Relaxed structures: P-3m1 ThCu2P2(0001) on Fm-3m AgBr(111)

2 cells of ThCu2P2(0001) on 2 of AgBr(111), with [11-20] along [1-10]; the film is strained by +1.5% and +1.5% in the plane and −0.8% along its normal. The learned potential PET-MAD placed the film on the substrate, for up to three pairs of terminations. DFT then relaxed up to 6 Å on each side of the interface, with the rest of the substrate held and the rest of the film rigid, and the same atoms of each slab alone.

The interface (14 Ag, 14 Br, 16 Cu, 16 P and 8 Th atoms), relaxed in r2SCAN+rVV10:
68
Lattice="-2.0293 3.5149 0 -6.0879 -3.5149 0 0 0 60.48" pbc="T T F"
Br -1.493 1.463 7.059
Ag -3.918 2.406 7.255
Br -6.11 1.139 7.433
Ag -4.09 -0.035 8.96
Ag -8.09 0.003 9.116
Br -2.027 -1.169 10.722
Br -6.088 -1.175 10.816
Ag -4.059 -2.343 12.432
Ag -2.029 1.172 12.432
Br -4.059 0 14.089
Br 0 0 14.089
Ag -6.088 -1.172 15.746
Ag -2.029 -1.172 15.746
Br -4.059 -2.343 17.403
Br -2.029 1.172 17.403
Ag -4.059 0 19.059
Ag 0 0 19.059
Br -6.088 -1.172 20.716
Br -2.029 -1.172 20.716
Ag -4.059 -2.343 22.373
Ag -2.029 1.172 22.373
Br -4.033 0.01 24.049
Br -2.035 3.507 24
Ag -6.093 -1.183 25.592
Ag -4.007 2.361 25.767
Br -6.132 1.133 27.252
Br -1.934 1.211 27.341
Ag -4.026 0.003 28.775
Cu -1.931 1.207 29.977
Cu -6.103 1.144 30.06
P -6.051 -1.17 30.507
P -4.005 2.354 30.488
Th -8.08 0 32.218
Th -4.014 0.004 32.224
P -6.05 1.173 33.936
P -1.992 1.173 33.937
Cu -6.046 -1.169 34.545
Cu -4.019 2.344 34.544
Cu -3.99 -2.297 36.297
Cu -1.961 1.217 36.297
P -6.019 -1.126 36.914
P -1.96 -1.126 36.914
Th -6.018 -3.469 38.632
Th -3.989 0.046 38.632
P -3.99 -2.3 40.347
P -1.961 1.215 40.347
Cu -6.019 -1.129 40.964
Cu -1.96 -1.129 40.964
Cu -3.99 -2.297 42.722
Cu -1.961 1.217 42.722
P -6.019 -1.126 43.339
P -1.96 -1.126 43.339
Th -6.018 -3.469 45.057
Th -3.989 0.046 45.057
P -3.99 -2.3 46.772
P -1.961 1.215 46.772
Cu -6.019 -1.129 47.389
Cu -1.96 -1.129 47.389
Cu -3.99 -2.297 49.147
Cu -1.961 1.217 49.147
P -6.019 -1.126 49.788
P -1.961 -1.126 49.788
Th -6.019 -3.47 51.492
Th -3.99 0.045 51.492
P -3.991 -2.3 53.241
P -1.962 1.215 53.241
Cu -6.022 -1.129 53.446
Cu -1.963 -1.129 53.446

The slab of Fm-3m AgBr(111) alone (14 Ag and 14 Br atoms), relaxed in r2SCAN+rVV10:
28
Lattice="-2.0293 3.5149 0 -6.0879 -3.5149 0 0 0 34.56" pbc="T T F"
Br -1.493 1.463 6.929
Ag -3.918 2.406 7.125
Br -6.11 1.139 7.303
Ag -4.09 -0.035 8.83
Ag -8.09 0.003 8.986
Br -2.027 -1.169 10.592
Br -6.088 -1.175 10.686
Ag -4.059 -2.343 12.302
Ag -2.029 1.172 12.302
Br -4.059 0 13.959
Br 0 0 13.959
Ag -6.088 -1.172 15.616
Ag -2.029 -1.172 15.616
Br -4.059 -2.343 17.273
Br -2.029 1.172 17.273
Ag -4.059 0 18.93
Ag 0 0 18.93
Br -6.088 -1.172 20.586
Br -2.029 -1.172 20.586
Ag -4.059 -2.343 22.243
Ag -2.029 1.172 22.243
Br -6.085 -3.512 23.851
Br -4.071 -0.008 23.96
Ag -6.145 -1.201 25.54
Ag -1.971 -1.119 25.69
Br -2.003 1.211 27.245
Ag -4.205 -0.065 27.3
Br -4.577 -2.623 27.627

The strained slab of P-3m1 ThCu2P2(0001) alone (16 Cu, 16 P and 8 Th atoms), relaxed in r2SCAN+rVV10:
40
Lattice="-2.0293 3.5149 0 -6.0879 -3.5149 0 0 0 38.4" pbc="T T F"
Cu -3.714 -1.922 7.555
Cu -1.684 1.593 7.555
P -5.741 -0.749 7.812
P -1.682 -0.749 7.812
Th -5.745 -3.095 9.575
Th -3.715 0.42 9.575
P -3.708 -1.919 11.295
P -1.678 1.596 11.295
Cu -5.723 -0.739 11.895
Cu -1.664 -0.739 11.895
Cu -3.983 -2.071 13.642
Cu -1.954 1.444 13.642
P -6.012 -0.899 14.259
P -1.953 -0.899 14.259
Th -6.011 -3.242 15.977
Th -3.982 0.273 15.977
P -3.983 -2.074 17.693
P -1.954 1.441 17.693
Cu -6.012 -0.903 18.309
Cu -1.953 -0.903 18.309
Cu -3.983 -2.071 20.067
Cu -1.954 1.444 20.067
P -6.012 -0.899 20.684
P -1.953 -0.899 20.684
Th -6.011 -3.242 22.402
Th -3.982 0.273 22.402
P -3.983 -2.074 24.118
P -1.954 1.441 24.118
Cu -6.012 -0.903 24.735
Cu -1.953 -0.903 24.735
Cu -3.983 -2.071 26.492
Cu -1.954 1.444 26.492
P -6.012 -0.899 27.133
P -1.953 -0.899 27.133
Th -6.012 -3.244 28.837
Th -3.983 0.271 28.837
P -3.984 -2.074 30.587
P -1.955 1.441 30.587
Cu -6.015 -0.903 30.791
Cu -1.956 -0.903 30.791

The interface (14 Ag, 14 Br, 16 Cu, 16 P and 8 Th atoms), relaxed in r2SCAN+rVV10:
68
Lattice="-2.0293 3.5149 0 -6.0879 -3.5149 0 0 0 61.44" pbc="T T F"
Br -6.34 1.013 6.682
Ag -4.366 -0.189 8.143
Ag -8.034 0.036 8.359
Br -3.979 2.386 9.593
Br -6.092 -1.181 10.183
Ag -2.128 1.11 11.564
Ag -5.976 1.231 11.571
Br -4.059 0 13.255
Br 0 0 13.255
Ag -6.088 -1.172 14.912
Ag -2.029 -1.172 14.912
Br -4.059 -2.343 16.569
Br -2.029 1.172 16.569
Ag -4.059 0 18.225
Ag 0 0 18.225
Br -6.088 -1.172 19.882
Br -2.029 -1.172 19.882
Ag -4.059 -2.343 21.539
Ag -2.029 1.172 21.539
Br -4.059 0 23.196
Br 0 0 23.196
Ag -3.946 2.391 24.849
Ag -6.171 -1.239 24.909
Br -6.057 1.158 26.153
Br -2.508 0.821 27.094
Ag -8.052 -0.046 27.523
Br -5.827 -1.099 29.007
Ag -3.534 0.214 29.578
Cu -6.369 -1.422 31.373
Cu -4.377 2.067 31.47
P -2.317 0.916 31.674
P -6.378 0.914 31.91
Th -2.299 3.266 33.528
Th -4.352 -0.264 33.567
P -6.374 -1.437 35.26
P -4.325 2.092 35.266
Cu -2.299 0.912 35.85
Cu -6.358 0.904 35.875
Cu -6.544 -1.339 37.629
Cu -2.485 -1.339 37.629
P -4.515 -2.511 38.246
P -2.486 1.004 38.246
Th -4.516 -0.168 39.964
Th -0.457 -0.168 39.964
P -6.542 -1.34 41.679
P -2.483 -1.34 41.679
Cu -4.512 -2.513 42.296
Cu -2.483 1.002 42.296
Cu -6.544 -1.339 44.054
Cu -2.485 -1.339 44.054
P -4.515 -2.511 44.671
P -2.486 1.004 44.671
Th -4.516 -0.168 46.389
Th -0.457 -0.168 46.389
P -6.542 -1.34 48.104
P -2.483 -1.34 48.104
Cu -4.512 -2.513 48.721
Cu -2.483 1.002 48.721
Cu -6.544 -1.339 50.479
Cu -2.485 -1.339 50.479
P -4.515 -2.511 51.12
P -2.485 1.004 51.12
Th -4.514 -0.168 52.824
Th -0.455 -0.168 52.824
P -6.541 -1.339 54.573
P -2.483 -1.339 54.573
Cu -4.51 -2.51 54.778
Cu -2.481 1.005 54.778

The slab of Fm-3m AgBr(111) alone (14 Ag and 14 Br atoms), relaxed in r2SCAN+rVV10:
28
Lattice="-2.0293 3.5149 0 -6.0879 -3.5149 0 0 0 38.4" pbc="T T F"
Br -6.34 1.013 7.587
Ag -4.366 -0.189 9.048
Ag -8.034 0.036 9.264
Br -3.979 2.386 10.498
Br -6.092 -1.181 11.088
Ag -2.128 1.11 12.469
Ag -5.976 1.231 12.476
Br -4.059 0 14.16
Br 0 0 14.16
Ag -6.088 -1.172 15.817
Ag -2.029 -1.172 15.817
Br -4.059 -2.343 17.474
Br -2.029 1.172 17.474
Ag -4.059 0 19.13
Ag 0 0 19.13
Br -6.088 -1.172 20.787
Br -2.029 -1.172 20.787
Ag -4.059 -2.343 22.444
Ag -2.029 1.172 22.444
Br -4.059 0 24.101
Br 0 0 24.101
Ag -6.227 -1.282 25.806
Ag -1.957 -1.07 25.805
Br -6.076 1.142 27.17
Br -2.215 1.272 27.761
Ag -4.116 -0.122 28.998
Ag -7.149 -0.38 29.367
Br -5.208 -1.627 30.813
